Relaxed surfaces of ZrRhAs (Pnma)

Miller indices refer to the conventional cell with roughly a = 6.7 Å, b = 4.0 Å, c = 7.5 Å. A slab's termination, or an adsorbate's site, needn't be the most stable one. Unless it was free, the lattice is the bulk crystal's, which may come from another functional.

A (210) slab (20 As, 20 Rh and 20 Zr atoms), relaxed in r2SCAN:
60
Lattice="7.5833 0 0 0 10.2924 0 0 0 26.4828" pbc="T T F"
As 0.921 0.453 7.434
As 2.871 5.599 7.434
Zr 2.285 2.944 7.83
Zr 1.507 8.091 7.83
Rh 3.284 0.029 8.331
As 4.754 2.014 8.288
Rh 0.508 5.175 8.331
As 6.621 7.16 8.288
Rh 7.158 2.36 8.471
Rh 4.217 7.506 8.471
Zr 5.295 4.699 8.701
Zr 6.08 9.845 8.701
As 0.941 3.42 10.158
As 2.851 8.566 10.158
Zr 1.436 0.659 10.252
Zr 2.355 5.805 10.252
Rh 3.388 2.792 10.413
Rh 0.404 7.938 10.413
Rh 4.35 0.174 10.904
Rh 7.025 5.32 10.904
Zr 6.133 2.323 11.084
Zr 5.242 7.469 11.084
As 4.663 4.733 11.353
As 6.712 9.879 11.353
As 2.883 1.219 12.627
As 0.909 6.366 12.627
Zr 1.418 3.627 12.776
Zr 2.374 8.773 12.776
Rh 0.479 0.686 13.122
Rh 3.313 5.832 13.122
Rh 4.27 3.158 13.361
Rh 7.105 8.304 13.361
Zr 5.209 0.217 13.707
Zr 6.166 5.363 13.707
As 6.675 2.625 13.855
As 4.7 7.771 13.855
As 2.921 4.257 15.13
As 0.871 9.404 15.13
Zr 2.341 1.521 15.399
Zr 1.451 6.667 15.399
Rh 0.558 3.67 15.578
Rh 3.234 8.816 15.578
Rh 7.179 1.052 16.07
Rh 4.196 6.198 16.07
Zr 5.228 3.185 16.23
Zr 6.147 8.331 16.23
As 4.732 0.424 16.325
As 6.643 5.57 16.325
Zr 2.288 4.291 17.782
Zr 1.503 9.437 17.782
Rh 3.366 1.484 18.011
Rh 0.426 6.63 18.011
As 0.962 1.83 18.195
Rh 7.075 3.815 18.152
As 2.83 6.976 18.195
Rh 4.3 8.961 18.152
Zr 6.077 0.899 18.653
Zr 5.298 6.046 18.653
As 4.712 3.391 19.049
As 6.663 8.537 19.049

A (112) slab (20 As, 20 Rh and 20 Zr atoms), relaxed in r2SCAN:
60
Lattice="7.7245 0 0 -3.7317 10.1612 0 0 0 26.4291" pbc="T T F"
As 2.213 2.193 7.446
As -0.971 4.833 7.419
Rh 0.593 6.755 7.822
Zr 4.241 3.946 7.955
Zr 2.804 9.088 8.172
Rh -2.266 10.097 8.235
Rh 4.569 1.184 8.305
Zr -0.477 2.283 8.48
As 3.045 6.359 8.541
As 0.047 9.029 8.457
Zr -2.053 7.122 8.6
Rh 1.48 4.293 8.744
Rh -1.178 4.627 10.008
As 0.085 0.083 10.207
As 5.002 2.696 10.175
Zr 2.347 1.82 10.298
Zr 0.823 6.843 10.37
Rh 3.611 7.774 10.624
Rh -1.353 9.032 10.646
Zr 1.412 10.078 10.905
Zr 3.63 4.967 11.021
As 1.035 4.115 11.202
As -1.813 6.672 11.338
Rh -0.544 2.166 11.378
Rh 4.529 2.344 12.543
As 2.944 0.406 12.6
As 2.087 7.997 12.612
Zr -3.407 9.712 12.904
Zr -1.207 4.533 12.97
Rh 1.679 5.581 13.175
Rh 4.31 6.831 13.255
Zr 1.672 2.7 13.525
Zr -0.528 7.88 13.459
As 6.777 1.845 13.829
As 3.902 4.415 13.817
Rh 1.461 10.068 13.886
Rh 2.54 0.085 15.051
As 0.078 5.74 15.091
As -2.771 8.297 15.227
Zr 2.36 7.445 15.408
Zr 4.578 2.334 15.524
Rh -0.382 3.38 15.783
Rh 2.378 4.638 15.805
Zr 7.374 0.431 16.132
Zr 5.166 5.569 16.06
As 1.911 2.168 16.222
As 0.988 9.716 16.254
Rh -0.558 7.785 16.421
Rh 4.51 8.119 17.685
Zr 0.318 5.29 17.829
As 2.944 6.053 17.888
Zr -1.259 10.129 17.949
As 5.942 3.383 17.972
Rh 5.152 1.067 18.125
Rh 0.531 2.315 18.194
Zr 3.185 3.324 18.257
Zr 1.749 8.466 18.474
Rh 5.396 5.658 18.607
As 7.508 0.058 18.983
As -0.764 7.579 19.011

A (101) slab (12 As, 12 Rh and 12 Zr atoms), relaxed in r2SCAN:
36
Lattice="3.927 0 0 0 10.0873 0 0 0 28.6479" pbc="T T F"
As 0.982 7.393 7.343
Zr 2.945 9.436 7.807
Zr 0.982 4.721 8.047
As 0.982 1.208 8.365
Rh 2.945 2.693 8.457
Rh 2.945 6.891 8.906
Rh 0.982 8.888 9.649
As 2.945 4.639 9.985
Rh 0.982 3.14 10.42
Zr 2.945 0.959 10.694
Zr 0.982 6.244 11.063
As 2.945 8.278 11.132
As 0.982 1.794 12.494
Zr 2.945 3.862 12.641
Zr 0.982 9.157 12.861
Rh 2.945 6.982 13.295
As 0.982 5.48 13.726
Rh 2.945 1.214 13.913
Rh 0.982 3.173 14.735
As 2.945 8.993 14.922
Rh 0.982 7.492 15.353
Zr 2.945 5.317 15.787
Zr 0.982 0.525 16.007
As 2.945 2.593 16.154
As 0.982 6.195 17.516
Zr 2.945 8.23 17.585
Zr 0.982 3.428 17.954
Rh 2.945 1.247 18.228
As 0.982 9.835 18.663
Rh 2.945 5.585 18.999
Rh 0.982 7.582 19.742
Rh 0.982 1.694 20.191
As 2.945 3.179 20.283
Zr 2.945 9.753 20.601
Zr 0.982 5.038 20.841
As 2.945 7.081 21.305

A (013) slab (20 As, 20 Rh and 20 Zr atoms), relaxed in r2SCAN:
60
Lattice="6.6518 0 0 0 14.0107 0 0 0 24.3304" pbc="T T F"
As 1.636 1.485 7.487
As 1.69 8.49 7.487
Zr 3.224 6.192 7.763
Zr 0.102 13.197 7.763
As 5.062 4.244 7.949
As 4.916 11.25 7.949
Rh 0.992 3.933 8.038
Rh 2.334 10.938 8.038
Rh 5.804 1.819 8.157
Rh 4.174 8.825 8.157
Zr 6.523 6.601 8.416
Zr 3.454 13.606 8.416
Zr 3.138 2.854 9.442
Zr 0.188 9.859 9.442
Rh 0.965 0.675 9.91
As 1.721 5.309 9.91
Rh 2.361 7.68 9.91
As 1.605 12.314 9.91
As 5.007 0.901 10.245
Rh 4.299 5.476 10.173
As 4.971 7.906 10.245
Rh 5.679 12.482 10.173
Zr 6.431 3.394 10.461
Zr 3.546 10.4 10.461
Zr 0.164 6.543 11.792
Zr 3.161 13.549 11.792
As 1.72 1.997 11.863
As 1.606 9.003 11.863
Rh 2.391 4.392 12.071
Rh 0.935 11.397 12.071
Rh 4.261 2.212 12.259
Rh 5.717 9.218 12.259
Zr 6.487 0.061 12.539
As 4.932 4.607 12.468
Zr 3.49 7.066 12.539
As 5.046 11.612 12.468
Zr 0.22 3.21 13.87
Zr 3.105 10.215 13.87
As 1.645 5.703 14.085
As 1.681 12.709 14.085
Rh 2.353 1.128 14.157
Rh 0.973 8.133 14.157
As 4.931 1.295 14.42
Rh 5.687 5.93 14.421
As 5.047 8.301 14.42
Rh 4.291 12.935 14.421
Zr 3.514 3.75 14.888
Zr 6.464 10.756 14.888
Zr 0.129 0.003 15.915
Zr 3.197 7.009 15.915
Rh 0.848 4.785 16.174
Rh 2.478 11.79 16.174
Rh 5.66 2.671 16.293
Rh 4.318 9.677 16.293
As 1.59 2.36 16.381
As 1.736 9.365 16.381
Zr 3.428 0.412 16.568
Zr 6.55 7.418 16.568
As 5.016 5.119 16.843
As 4.962 12.125 16.843
